Relaxed point defects in AsPO5 (P212121)

Each is one defect in a periodic cell, named by the atoms that it adds and removes. Nearby atoms may have rearranged, and its site needn't be the most stable one. Unless it was free, the lattice is the bulk crystal's, which may come from another functional.

One O vacancy (As16O79P16, charge +2), loosely relaxed in r2SCAN:
111
Lattice="0 8.1826 -8.4712 0 8.1826 8.4712 9.0967 8.1826 0" pbc="T T T"
O 2.991 12.124 -6.997
P 7.323 16.064 -6.605
O 1.245 10.588 -6.355
O 5.283 13.081 -6.403
O 7.812 14.626 -6.351
O 8.348 17.146 -6.27
P 1.755 12.012 -6.099
P 6.334 12.016 -6.075
O 1.544 8.052 -5.778
O 6.058 16.157 -5.732
As 0.56 9.412 -5.066
O 4.145 10.836 -4.609
O 2.059 12.286 -4.615
O 6.617 12.256 -4.574
O 8.693 18.974 -4.532
O 4.405 8.233 -3.956
O 1.9 9.678 -3.929
O 6.411 9.664 -3.93
O 4.328 16.371 -3.875
O 6.428 17.801 -3.887
O 9.001 16.366 -3.835
As 7.375 11.049 -3.406
As 2.84 11.087 -3.43
As 7.375 19.196 -3.357
O 8.355 12.444 -2.679
O 3.814 12.46 -2.721
O 8.337 20.6 -2.695
P 4.138 8.522 -2.474
P 4.003 16.644 -2.383
P 8.562 16.606 -2.385
O 3.043 7.428 -2.23
O 3.615 9.93 -2.178
O 1.564 11.492 -2.172
O 7.46 15.58 -2.169
O 8.112 9.916 -2.141
O 6.108 11.482 -2.147
O 0.962 13.999 -2.102
O 5.552 13.99 -2.076
O 2.97 15.568 -2.096
O 8.151 18.059 -2.102
O 6.097 19.639 -2.11
O 0.896 5.875 -2.007
P 0.496 4.375 -1.801
P 0.51 12.548 -1.835
P 5.061 12.545 -1.829
O 5.319 8.353 -1.536
O 5.248 16.535 -1.486
O 0.629 8.234 -1.333
As 1.909 7.024 -1.016
As 6.252 15.166 -0.865
As 6.287 6.945 -0.833
As 1.703 15.141 -0.847
O 7.447 13.839 -0.409
O 0.218 4.123 -0.276
O 2.557 5.603 -0.282
O 0.214 12.307 -0.337
O 4.774 12.31 -0.326
O 2.698 13.756 -0.349
O 7.198 21.911 -0.291
O 4.873 6.731 0.262
O 0.399 14.9 0.33
O 2.487 16.335 0.317
O 7.09 16.347 0.27
O 2.322 8.096 0.373
O 7 8.135 0.371
O 5.054 14.853 0.386
As 4.008 5.317 0.849
As 3.976 13.505 0.837
As 8.556 21.681 0.847
As 8.376 13.285 0.931
O 3.029 12.112 1.528
O 7.592 20.294 1.531
O 7.469 11.98 1.554
P 2.796 16.107 1.812
P 7.376 16.13 1.772
P 2.753 7.871 1.872
O 0.702 4.943 2.024
O 7.957 14.685 2
O 3.228 6.424 2.102
O 3.807 8.925 2.138
O 0.738 13.066 2.09
O 5.25 13.056 2.117
O 3.262 14.658 2.089
O 3.854 17.171 2.106
O 8.42 17.181 2.1
O 5.865 18.751 2.102
O 1.33 10.54 2.159
O 5.774 10.497 2.159
P 1.774 11.998 2.411
P 6.194 11.933 2.475
O 6.132 16.21 2.648
O 1.51 7.993 2.751
As 5.123 17.629 3.338
As 0.553 9.429 3.414
As 5.087 9.353 3.43
O 4.132 10.765 3.909
O 2.079 12.247 3.911
O 6.588 12.203 3.931
O 8.687 19.011 3.896
O 1.84 9.662 4.61
O 8.864 16.413 4.563
As 2.83 11.048 5.078
O 3.819 12.444 5.732
P 8.581 16.647 6.069
O 3.556 9.915 6.347
O 1.58 11.547 6.368
O 5.54 13.993 6.368
O 7.551 15.569 6.397
P 5.063 12.548 6.627
O 0.74 8.355 6.942
O 4.687 12.322 8.115

One O vacancy (As16O79P16, charge +1, atomic moments summing to 0.8 μB), loosely relaxed in r2SCAN:
111
Lattice="0 8.1826 -8.4712 0 8.1826 8.4712 9.0967 8.1826 0" pbc="T T T"
O 3.042 12.109 -6.937
P 7.334 16.083 -6.624
O 5.301 13.105 -6.399
O 7.808 14.64 -6.36
O 1.311 10.557 -6.316
O 8.366 17.154 -6.288
P 6.331 12.021 -6.073
P 1.786 12.001 -6.048
O 1.531 8.027 -5.766
O 6.063 16.188 -5.761
As 0.575 9.407 -5.061
O 4.153 10.819 -4.562
O 2.091 12.245 -4.553
O 6.62 12.255 -4.575
O 8.712 18.973 -4.536
O 4.386 8.225 -3.93
O 1.895 9.642 -3.891
O 6.421 9.664 -3.933
O 4.348 16.393 -3.901
O 6.435 17.818 -3.902
O 8.976 16.362 -3.849
As 2.835 11.053 -3.391
As 7.375 11.052 -3.404
As 7.385 19.214 -3.382
O 3.791 12.426 -2.684
O 8.356 12.439 -2.717
O 8.346 20.601 -2.691
P 4.106 8.488 -2.447
P 4.022 16.645 -2.407
P 8.549 16.601 -2.393
O 3.025 7.393 -2.188
O 6.102 11.491 -2.152
O 7.456 15.573 -2.169
O 3.594 9.899 -2.137
O 8.11 9.909 -2.142
O 1.552 11.464 -2.138
O 0.976 13.986 -2.1
O 5.483 14.006 -2.098
O 2.975 15.579 -2.109
O 8.146 18.059 -2.117
O 6.101 19.648 -2.129
O 0.906 5.825 -2.017
P 0.491 4.32 -1.811
P 0.515 12.539 -1.825
P 5.053 12.549 -1.823
O 5.309 8.337 -1.53
O 5.258 16.537 -1.501
O 0.625 8.224 -1.356
As 1.859 6.973 -0.982
As 6.241 15.143 -0.859
As 6.282 6.94 -0.836
As 1.716 15.139 -0.848
O 7.262 13.77 -0.403
O 0.184 4.019 -0.339
O 2.567 5.561 -0.266
O 0.208 12.308 -0.328
O 4.775 12.315 -0.32
O 2.695 13.756 -0.339
O 7.205 21.912 -0.3
O 4.882 6.72 0.269
O 0.398 14.901 0.32
O 2.476 16.337 0.326
O 7.084 16.327 0.288
O 2.347 8.09 0.355
O 7.012 8.139 0.351
O 4.988 14.895 0.363
As 3.994 13.511 0.845
As 8.554 21.688 0.846
As 4.006 5.31 0.862
As 8.501 13.451 0.859
O 3.022 12.116 1.512
O 7.544 12.117 1.543
O 7.59 20.298 1.533
P 2.785 16.102 1.822
P 7.343 16.132 1.804
P 2.76 7.882 1.857
O 0.758 4.903 2.123
O 3.246 6.444 2.109
O 3.804 8.953 2.122
O 5.846 10.541 2.14
O 1.308 10.554 2.135
O 0.733 13.078 2.091
O 5.255 13.066 2.119
O 3.253 14.656 2.097
O 7.85 14.714 2.111
O 3.817 17.183 2.134
O 8.375 17.212 2.118
O 5.836 18.77 2.111
P 1.772 12.003 2.394
P 6.287 11.993 2.428
O 6.071 16.247 2.648
O 1.495 8.003 2.71
As 0.544 9.429 3.395
As 5.11 9.397 3.397
As 5.109 17.628 3.357
O 4.151 10.794 3.887
O 2.087 12.248 3.89
O 6.622 12.227 3.917
O 8.699 19.009 3.908
O 1.871 9.65 4.551
O 8.876 16.412 4.562
As 2.836 11.045 5.052
O 3.814 12.442 5.736
P 8.582 16.643 6.064
O 3.568 9.916 6.317
O 1.577 11.503 6.309
O 5.536 13.992 6.366
O 7.548 15.566 6.387
P 5.061 12.544 6.625
O 0.741 8.347 6.936
O 4.701 12.317 8.117

One As vacancy (As15O80P16, charge -5), loosely relaxed in r2SCAN:
111
Lattice="0 8.1826 -8.4712 0 8.1826 8.4712 9.0967 8.1826 0" pbc="T T T"
O 3.085 12.147 -6.962
O 1.309 10.591 -6.599
P 7.342 16.165 -6.64
O 5.315 13.077 -6.41
O 7.742 14.647 -6.384
O 8.24 17.246 -6.356
P 1.727 11.897 -6.148
P 6.325 11.999 -6.079
O 1.564 7.9 -5.725
O 2.101 12.234 -4.658
O 6.635 12.248 -4.577
O 8.716 19.117 -4.555
O 4.237 10.839 -4.542
O 4.383 8.217 -3.866
O 6.45 9.645 -3.939
O 8.851 16.167 -3.862
O 4.31 16.394 -3.91
O 6.366 17.825 -3.894
O 1.972 9.591 -3.824
As 2.741 10.984 -3.482
As 7.512 19.17 -3.469
As 7.354 11.041 -3.397
O 3.793 12.432 -2.76
O 8.347 12.428 -2.716
O 8.295 20.69 -2.552
P 8.607 16.576 -2.501
P 4.037 8.502 -2.376
P 4.046 16.641 -2.411
O 6.101 19.629 -2.166
O 0.98 5.802 -2.124
O 3.017 7.405 -2.056
O 8.109 9.906 -2.131
O 6.101 11.484 -2.146
O 1.549 11.573 -2.098
O 5.523 13.975 -2.105
O 0.962 14.067 -2.053
O 2.979 15.599 -2.095
O 8.083 18.007 -2.13
O 3.715 9.941 -2.028
O 7.55 15.5 -1.988
P 5.014 12.538 -1.868
P 0.51 4.369 -1.843
P 0.495 12.601 -1.785
O 5.33 8.301 -1.543
O 0.727 8.353 -1.479
O 5.29 16.525 -1.542
As 1.681 6.99 -0.865
As 6.252 6.931 -0.83
As 6.307 15.119 -0.834
As 1.732 15.17 -0.785
O 0.189 4.115 -0.364
O 4.714 12.293 -0.368
O 2.623 5.587 -0.327
O 0.247 12.377 -0.257
O 2.688 13.749 -0.345
O 7.207 21.9 -0.317
O 7.195 13.701 -0.236
O 0.357 6.71 0.296
O 4.892 6.69 0.293
O 6.974 8.108 0.285
O 0.391 14.939 0.345
O 4.966 14.905 0.278
O 2.541 16.309 0.337
O 2.436 8.167 0.355
O 7.009 16.34 0.394
As 3.956 5.31 0.825
As 4.007 13.526 0.824
As 8.571 13.475 0.878
As 8.524 21.749 0.874
O 3.004 12.108 1.513
O 7.601 20.295 1.545
O 7.597 12.099 1.568
P 2.774 7.923 1.837
P 2.729 16.066 1.908
P 7.335 16.081 1.87
O 0.785 4.952 2.049
O 5.302 13.063 2.008
O 3.254 6.496 2.111
O 3.781 9.014 2.145
O 1.287 10.571 2.149
O 5.806 10.569 2.106
O 0.721 13.092 2.132
O 3.351 14.598 2.081
O 7.831 14.652 2.143
O 3.888 17.115 2.114
O 5.889 18.729 2.125
O 8.378 17.168 2.17
P 1.766 12.026 2.403
P 6.321 11.995 2.416
O 5.973 7.974 2.637
O 1.516 8.031 2.724
O 6.106 16.187 2.768
As 0.555 9.425 3.41
As 5.147 9.394 3.373
As 5.054 17.589 3.391
O 4.115 10.782 3.87
O 2.083 12.25 3.902
O 6.494 12.27 3.901
O 8.704 18.998 3.929
O 1.864 9.662 4.576
O 8.913 16.407 4.59
As 2.858 11.048 5.063
O 3.813 12.437 5.746
P 8.592 16.64 6.092
O 3.577 9.913 6.328
O 1.557 11.486 6.307
O 5.547 13.971 6.353
O 7.573 15.556 6.374
P 5.097 12.515 6.616
O 0.748 8.387 6.967
O 4.738 12.301 8.104

One As vacancy (As15O80P16, charge -4, atomic moments summing to 0.9 μB), loosely relaxed in r2SCAN:
111
Lattice="0 8.1826 -8.4712 0 8.1826 8.4712 9.0967 8.1826 0" pbc="T T T"
O 3.123 12.178 -6.931
P 7.336 16.193 -6.658
O 1.326 10.644 -6.562
O 5.337 13.125 -6.403
O 7.75 14.685 -6.383
O 8.227 17.282 -6.369
P 1.759 11.955 -6.143
P 6.322 12.028 -6.053
O 1.632 7.976 -5.689
O 4.096 10.775 -4.582
O 2.107 12.314 -4.637
O 6.592 12.247 -4.539
O 8.85 19.039 -4.466
O 4.304 8.2 -3.934
O 6.386 9.653 -3.923
O 1.605 9.817 -3.86
O 8.818 16.143 -3.881
O 4.332 16.398 -3.912
O 6.428 17.81 -3.938
As 2.696 11.051 -3.466
As 7.339 11.028 -3.383
As 7.521 19.133 -3.415
O 3.808 12.402 -2.746
O 8.33 12.41 -2.695
P 8.604 16.526 -2.507
O 8.312 20.629 -2.542
P 4.019 8.445 -2.432
P 4.05 16.624 -2.412
O 3.547 9.866 -2.153
O 6.096 19.609 -2.182
O 0.994 5.771 -2.13
O 3.026 7.338 -2.086
O 8.09 9.884 -2.135
O 6.088 11.448 -2.116
O 5.529 13.952 -2.089
O 2.988 15.573 -2.103
O 8.089 17.972 -2.122
O 1.588 11.597 -2.039
O 0.938 14.058 -2.041
O 7.564 15.467 -1.966
P 0.508 4.346 -1.841
P 5.022 12.52 -1.84
P 0.498 12.597 -1.747
O 5.31 8.311 -1.608
O 5.302 16.504 -1.551
O 0.76 8.323 -1.534
As 1.689 6.963 -0.873
As 6.269 6.936 -0.848
As 6.305 15.106 -0.821
As 1.737 15.165 -0.786
O 0.202 4.112 -0.356
O 2.627 5.575 -0.306
O 4.712 12.279 -0.342
O 2.686 13.743 -0.332
O 7.218 21.91 -0.306
O 0.235 12.375 -0.231
O 7.186 13.688 -0.218
O 0.348 6.719 0.266
O 4.894 6.716 0.255
O 6.976 8.128 0.261
O 2.45 8.166 0.328
O 4.964 14.891 0.291
O 2.538 16.311 0.329
O 0.4 14.948 0.353
O 7.001 16.335 0.391
As 3.98 5.337 0.832
As 4.008 13.519 0.846
As 8.583 13.481 0.869
As 8.529 21.768 0.898
O 3.02 12.11 1.541
O 7.635 12.083 1.561
O 7.611 20.323 1.595
P 2.773 7.945 1.819
P 2.758 16.08 1.893
P 7.34 16.084 1.867
O 0.805 4.994 2.043
O 3.94 17.112 2.044
O 3.28 6.528 2.103
O 1.266 10.596 2.146
O 5.805 10.575 2.099
O 0.74 13.123 2.146
O 5.335 13.062 2.057
O 3.346 14.602 2.089
O 7.843 14.657 2.137
O 5.862 18.767 2.142
O 3.76 9.052 2.151
O 8.369 17.184 2.159
P 1.767 12.038 2.418
P 6.359 11.979 2.404
O 5.96 7.993 2.607
O 1.501 8.043 2.686
O 6.116 16.191 2.774
As 0.549 9.431 3.396
As 5.144 9.398 3.367
As 5.045 17.59 3.361
O 4.166 10.797 3.915
O 2.09 12.245 3.917
O 6.656 12.203 3.891
O 8.682 18.991 3.937
O 1.882 9.655 4.543
O 8.909 16.407 4.576
As 2.858 11.037 5.072
O 3.806 12.425 5.778
P 8.595 16.629 6.078
O 3.571 9.891 6.334
O 1.542 11.45 6.304
O 5.569 13.957 6.342
O 7.571 15.54 6.356
P 5.101 12.509 6.624
O 0.752 8.374 6.95
O 4.769 12.313 8.119

One interstitial As atom (As17O80P16, charge +3), loosely relaxed in r2SCAN:
113
Lattice="0 8.1826 -8.4712 0 8.1826 8.4712 9.0967 8.1826 0" pbc="T T T"
O 3.106 11.953 -6.976
P 7.345 16.093 -6.642
O 1.323 10.467 -6.353
O 5.247 13.2 -6.367
O 7.808 14.638 -6.392
O 8.39 17.15 -6.301
P 1.741 11.903 -6.055
P 6.304 12.124 -6.126
O 6.07 16.206 -5.796
O 1.523 7.962 -5.737
As 0.54 9.351 -5.039
O 2.154 12.187 -4.614
O 6.562 12.168 -4.636
O 8.755 18.979 -4.551
O 4.202 10.713 -4.54
O 1.916 9.6 -3.929
O 4.37 16.399 -3.911
O 8.899 16.364 -3.875
O 6.457 17.819 -3.922
O 4.327 8.102 -3.84
As 2.831 11 -3.366
As 7.42 11.056 -3.387
As 7.406 19.212 -3.413
O 3.806 12.396 -2.741
O 8.341 12.469 -2.723
O 8.342 20.609 -2.716
P 4.044 16.626 -2.425
P 8.58 16.628 -2.38
P 4.032 8.419 -2.324
O 6.095 11.444 -2.208
O 1.541 11.453 -2.174
O 1.002 5.808 -2.079
O 3.572 9.87 -2.115
O 8.128 9.904 -2.146
O 0.983 13.979 -2.132
O 5.528 13.975 -2.126
O 3.01 15.547 -2.119
O 7.541 15.557 -2.074
O 8.128 18.082 -2.133
O 6.103 19.647 -2.133
O 3.016 7.344 -2.013
P 0.509 12.534 -1.851
P 5.065 12.527 -1.863
P 0.509 4.363 -1.843
O 0.748 8.337 -1.511
O 5.347 8.361 -1.547
O 5.284 16.531 -1.513
As 6.353 7 -0.857
As 1.732 15.109 -0.898
As 6.259 15.113 -0.853
As 1.687 6.953 -0.816
O 4.762 12.273 -0.369
O 0.199 4.111 -0.349
O 2.69 5.543 -0.265
O 0.212 12.308 -0.35
O 2.678 13.728 -0.339
O 7.207 13.72 -0.324
O 7.229 21.935 -0.327
O 4.994 6.835 0.304
O 2.473 8.144 0.342
O 7.088 8.175 0.32
O 0.43 14.914 0.3
O 4.936 14.882 0.304
O 2.477 16.334 0.331
O 6.998 16.328 0.342
O 0.39 6.701 0.351
As 4.153 18.723 0.703
As 4.012 13.462 0.808
As 8.524 13.482 0.824
As 8.587 21.708 0.814
As 4.033 5.545 0.851
O 3.03 12.099 1.506
O 7.545 20.316 1.486
O 7.615 12.103 1.556
P 2.751 7.96 1.848
P 2.723 16.017 1.816
P 7.329 16.081 1.829
O 5.595 18.908 1.879
O 0.825 4.84 2.022
O 3.237 6.492 2.134
O 5.863 10.547 2.128
O 1.285 10.555 2.119
O 0.725 13.071 2.075
O 5.295 13.061 2.06
O 3.279 14.632 2.098
O 7.803 14.644 2.111
O 3.782 17.185 2.132
O 3.804 9.004 2.165
O 8.303 17.197 2.176
P 1.772 11.998 2.382
P 6.328 11.993 2.402
O 1.479 8.032 2.687
O 6.008 16.189 2.666
As 0.548 9.432 3.386
As 5.123 9.421 3.39
As 5.102 17.438 3.573
O 4.185 10.822 3.934
O 2.089 12.246 3.879
O 6.634 12.229 3.902
O 8.72 19.029 3.914
O 1.89 9.646 4.533
O 6.522 17.808 4.464
O 8.908 16.413 4.553
As 2.824 11.043 5.044
O 3.786 12.432 5.807
P 8.622 16.646 6.048
O 3.563 9.894 6.338
O 1.544 11.471 6.305
O 7.578 15.565 6.348
O 5.512 14 6.42
P 5.081 12.548 6.594
O 0.778 8.345 6.921
O 4.772 12.304 8.185

One interstitial As atom (As17O80P16, charge +2, atomic moments summing to 0.9 μB), loosely relaxed in r2SCAN:
113
Lattice="0 8.1826 -8.4712 0 8.1826 8.4712 9.0967 8.1826 0" pbc="T T T"
O 3.117 11.948 -6.953
P 7.342 16.104 -6.637
O 1.302 10.484 -6.353
O 5.27 13.231 -6.38
O 7.826 14.658 -6.387
O 8.364 17.179 -6.291
P 6.288 12.11 -6.168
P 1.754 11.911 -6.054
O 1.48 7.973 -5.783
O 6.064 16.203 -5.793
As 0.536 9.367 -5.038
O 6.53 12.084 -4.669
O 2.12 12.2 -4.605
O 4.189 10.73 -4.459
O 8.745 18.989 -4.54
O 1.902 9.597 -3.931
O 4.381 16.397 -3.915
O 8.88 16.374 -3.877
O 6.45 17.826 -3.928
O 4.337 8.107 -3.78
O 6.561 9.575 -3.779
As 2.833 11.002 -3.361
As 7.437 11.05 -3.364
As 7.39 19.223 -3.413
O 8.354 12.489 -2.757
O 3.783 12.419 -2.682
O 8.326 20.619 -2.718
P 4.053 16.621 -2.428
P 8.58 16.638 -2.378
P 4.023 8.431 -2.289
O 1.517 11.439 -2.18
O 6.113 11.486 -2.188
O 0.988 13.963 -2.161
O 6.087 19.672 -2.152
O 1.013 5.811 -2.1
O 3.524 9.865 -2.069
O 8.224 9.948 -2.1
O 5.53 13.996 -2.114
O 3.033 15.525 -2.135
O 7.55 15.564 -2.05
O 8.112 18.088 -2.13
O 3.023 7.332 -1.984
P 0.52 4.372 -1.867
P 0.499 12.527 -1.861
P 5.063 12.548 -1.848
O 0.758 8.348 -1.527
O 5.334 8.394 -1.499
O 5.292 16.539 -1.51
As 6.334 7.016 -0.854
As 1.732 15.087 -0.928
As 1.691 6.955 -0.819
As 6.266 15.116 -0.83
O 0.195 4.102 -0.38
O 0.197 12.312 -0.362
O 2.662 5.537 -0.251
O 4.778 12.29 -0.349
O 2.665 13.707 -0.343
O 7.199 13.71 -0.313
O 7.21 21.95 -0.32
O 0.376 6.697 0.306
O 4.966 6.839 0.29
O 7.078 8.183 0.331
O 0.411 14.903 0.261
O 4.915 14.895 0.298
O 2.428 16.305 0.259
O 2.462 8.147 0.351
O 6.999 16.284 0.394
As 4.121 18.606 0.746
As 4.038 5.512 0.827
As 4.005 13.474 0.81
As 8.543 13.461 0.81
As 8.575 21.713 0.809
O 3.04 12.101 1.516
O 7.616 12.077 1.536
O 7.575 20.337 1.502
O 5.6 18.968 1.734
P 2.757 7.944 1.849
P 2.675 16.044 1.755
P 7.354 15.999 1.881
O 0.842 4.839 1.985
O 3.675 17.229 2.02
O 3.244 6.481 2.122
O 1.277 10.559 2.109
O 5.85 10.55 2.118
O 0.744 13.086 2.054
O 5.302 13.073 2.054
O 7.909 14.575 2.112
O 3.252 14.666 2.069
O 3.802 8.999 2.164
O 8.316 17.155 2.184
P 1.77 12 2.374
P 6.33 11.994 2.385
O 1.491 8.02 2.698
O 6.125 15.983 2.788
As 0.544 9.423 3.381
As 5.119 9.422 3.384
As 5.207 17.437 3.662
O 4.186 10.826 3.924
O 2.081 12.246 3.872
O 6.633 12.233 3.885
O 8.713 19.018 3.906
O 1.897 9.652 4.516
O 8.91 16.42 4.565
As 2.831 11.048 5.038
O 3.788 12.453 5.781
P 8.634 16.67 6.06
O 3.561 9.886 6.32
O 1.553 11.476 6.29
O 5.528 14.033 6.38
O 7.58 15.604 6.373
P 5.075 12.587 6.588
O 0.806 8.326 6.894
O 4.77 12.366 8.146

One interstitial P atom (As16O80P17, charge +5), loosely relaxed in r2SCAN:
113
Lattice="0 8.1826 -8.4712 0 8.1826 8.4712 9.0967 8.1826 0" pbc="T T T"
O 2.967 12.09 -7.027
P 7.317 16.061 -6.612
O 1.247 10.532 -6.365
O 5.241 13.022 -6.426
O 7.786 14.615 -6.36
O 8.335 17.138 -6.264
P 1.762 11.942 -6.099
P 6.319 12.011 -6.074
O 1.527 8.007 -5.747
O 6.036 16.146 -5.745
As 0.547 9.372 -5.057
As 4.984 9.538 -5.045
O 4.084 10.931 -4.573
O 2.012 12.284 -4.627
O 6.539 12.29 -4.559
O 8.73 18.968 -4.526
O 4.341 8.288 -3.925
O 1.894 9.659 -3.929
O 6.362 9.702 -3.905
O 4.332 16.394 -3.861
O 6.488 17.785 -3.869
O 8.934 16.349 -3.849
As 2.759 11.092 -3.385
As 7.239 11.119 -3.356
As 7.425 19.205 -3.365
O 3.747 12.48 -2.7
O 8.312 12.48 -2.705
O 8.338 20.631 -2.707
P 4.093 8.531 -2.425
P 8.602 16.617 -2.377
P 4.014 16.666 -2.37
O 3.07 7.381 -2.211
O 8.13 9.988 -2.181
O 6.119 19.65 -2.168
O 3.568 9.944 -2.143
O 1.52 11.493 -2.148
O 6.049 11.484 -2.091
O 0.961 14.027 -2.088
O 5.546 13.968 -2.105
O 2.972 15.609 -2.064
O 8.151 18.055 -2.082
O 0.908 5.847 -2.042
O 7.577 15.523 -2.02
P 0.524 4.357 -1.932
P 4.98 12.545 -1.813
P 0.49 12.58 -1.822
O 0.775 8.309 -1.466
O 5.304 8.379 -1.515
O 5.291 16.537 -1.523
As 1.893 6.982 -1.017
As 6.199 15.131 -0.928
As 6.28 6.976 -0.835
As 1.7 15.156 -0.819
O 0.271 3.941 -0.42
O 2.615 5.553 -0.341
O 0.199 12.324 -0.325
O 4.731 12.323 -0.316
O 2.683 13.764 -0.326
O 7.219 21.941 -0.331
O 7.286 13.732 -0.23
O 4.902 6.699 0.285
O 2.565 8.15 0.278
O 0.394 14.924 0.35
O 2.479 16.344 0.344
O 6.937 16.338 0.307
O 0.446 6.787 0.447
O 7.004 8.15 0.36
O 5.027 14.866 0.36
As 8.45 12.985 0.735
As 4.03 5.236 0.778
As 3.967 13.509 0.849
As 8.54 21.699 0.839
O 7.493 11.824 1.513
O 3.034 12.086 1.533
O 7.575 20.295 1.537
P 3.023 7.806 1.693
P 0.23 7.434 1.777
P 2.776 16.105 1.84
P 7.053 16.183 1.785
O 8.492 16.999 1.916
O 0.636 4.856 2.003
O 3.294 6.373 2.068
O 5.307 13.041 2.066
O 0.729 13.052 2.099
O 3.291 14.662 2.109
O 3.815 17.202 2.14
O 1.307 10.511 2.226
O 5.758 10.455 2.154
O 7.993 14.853 2.244
O 5.887 18.709 2.159
O 3.756 8.949 2.254
P 6.211 11.888 2.446
P 1.793 12.03 2.413
O 1.477 7.818 2.555
O 6.018 16.227 2.803
As 5.166 9.351 3.485
As 0.599 9.757 3.699
O 4.21 10.789 3.924
O 2.1 12.22 3.913
O 6.639 12.184 3.881
O 8.561 19.149 3.862
O 8.894 16.543 4.51
O 1.975 9.65 4.649
As 2.976 11.114 5.106
O 3.858 12.516 5.734
P 8.57 16.703 6.093
O 1.587 11.52 6.233
O 7.537 15.63 6.339
O 3.617 9.956 6.374
O 5.572 14.028 6.36
P 5.132 12.578 6.607
O 0.737 8.389 6.927
O 4.755 12.278 8.085

O in place of one As atom (As15O81P16, charge +1, atomic moments summing to 1.7 μB), loosely relaxed in r2SCAN:
112
Lattice="0 8.1826 -8.4712 0 8.1826 8.4712 9.0967 8.1826 0" pbc="T T T"
O 3.115 12.19 -6.891
P 7.227 16.053 -6.67
O 1.409 10.611 -6.458
O 5.33 13.147 -6.392
O 7.756 14.645 -6.377
O 8.285 17.171 -6.43
P 1.808 12.035 -6.103
P 6.325 12.04 -6.055
O 1.605 7.876 -5.816
O 6 16.179 -5.772
O 0.585 9.839 -4.677
O 4.072 10.791 -4.594
O 2.059 12.258 -4.572
O 6.605 12.253 -4.548
O 8.941 19.123 -4.393
O 4.29 8.228 -3.963
O 6.483 17.813 -3.965
O 1.725 9.68 -3.876
O 6.391 9.664 -3.909
O 8.74 16.265 -3.898
O 4.357 16.409 -3.894
As 7.375 11.042 -3.388
As 2.837 11.125 -3.381
As 7.304 19.2 -3.289
O 8.323 12.425 -2.672
O 3.804 12.452 -2.687
O 8.284 20.592 -2.619
P 4.014 8.434 -2.456
P 4.025 16.616 -2.396
P 8.551 16.565 -2.415
O 3.489 9.871 -2.192
O 0.984 5.787 -2.103
O 2.994 7.358 -2.117
O 8.105 9.881 -2.139
O 6.08 11.445 -2.137
O 1.534 11.482 -2.142
O 0.955 13.975 -2.105
O 5.529 13.972 -2.062
O 2.992 15.521 -2.123
O 8.109 18.041 -2.134
O 6.022 19.597 -2.116
O 7.529 15.513 -2.011
P 0.5 4.35 -1.817
P 0.487 12.54 -1.8
P 5.071 12.53 -1.805
O 0.744 8.324 -1.573
O 5.294 8.333 -1.616
O 5.276 16.495 -1.513
As 1.71 6.947 -0.853
As 6.269 6.938 -0.908
As 1.721 15.112 -0.857
As 6.254 15.11 -0.794
O 0.209 4.126 -0.316
O 2.673 5.573 -0.305
O 0.21 12.301 -0.303
O 4.741 12.262 -0.318
O 2.662 13.715 -0.302
O 7.19 13.708 -0.256
O 7.215 21.927 -0.321
O 0.375 6.735 0.297
O 4.95 6.758 0.268
O 2.473 8.172 0.306
O 6.97 8.163 0.314
O 0.39 14.915 0.309
O 4.924 14.872 0.347
O 2.542 16.319 0.27
O 6.999 16.329 0.351
As 4.016 5.381 0.846
As 3.999 13.453 0.848
As 8.548 21.7 0.846
As 8.559 13.513 0.859
O 3.033 12.103 1.566
O 7.631 12.1 1.582
O 7.597 20.309 1.554
P 2.77 7.954 1.808
P 2.878 16.088 1.754
P 7.332 16.095 1.843
O 0.78 4.953 2.084
O 3.29 6.529 2.096
O 3.784 9.049 2.148
O 5.851 10.545 2.141
O 1.268 10.582 2.13
O 5.31 13.048 2.107
O 0.745 13.115 2.099
O 3.32 14.655 2.114
O 7.819 14.659 2.125
O 3.863 17.192 2.075
O 8.351 17.191 2.14
O 5.832 18.783 2.144
P 1.754 12.016 2.421
P 6.352 11.979 2.416
O 1.502 8.041 2.667
O 6.072 16.214 2.715
As 0.542 9.422 3.378
As 5.078 9.424 3.393
As 5.103 17.612 3.374
O 2.067 12.236 3.918
O 6.699 12.194 3.92
O 8.692 18.996 3.924
O 4.182 10.825 3.968
O 1.882 9.638 4.529
O 8.888 16.401 4.551
As 2.808 11.026 5.093
O 3.756 12.424 5.803
P 8.595 16.628 6.051
O 1.516 11.441 6.326
O 5.539 13.955 6.334
O 3.539 9.874 6.352
O 7.557 15.544 6.355
P 5.016 12.538 6.657
O 0.758 8.326 6.919
O 4.756 12.338 8.157
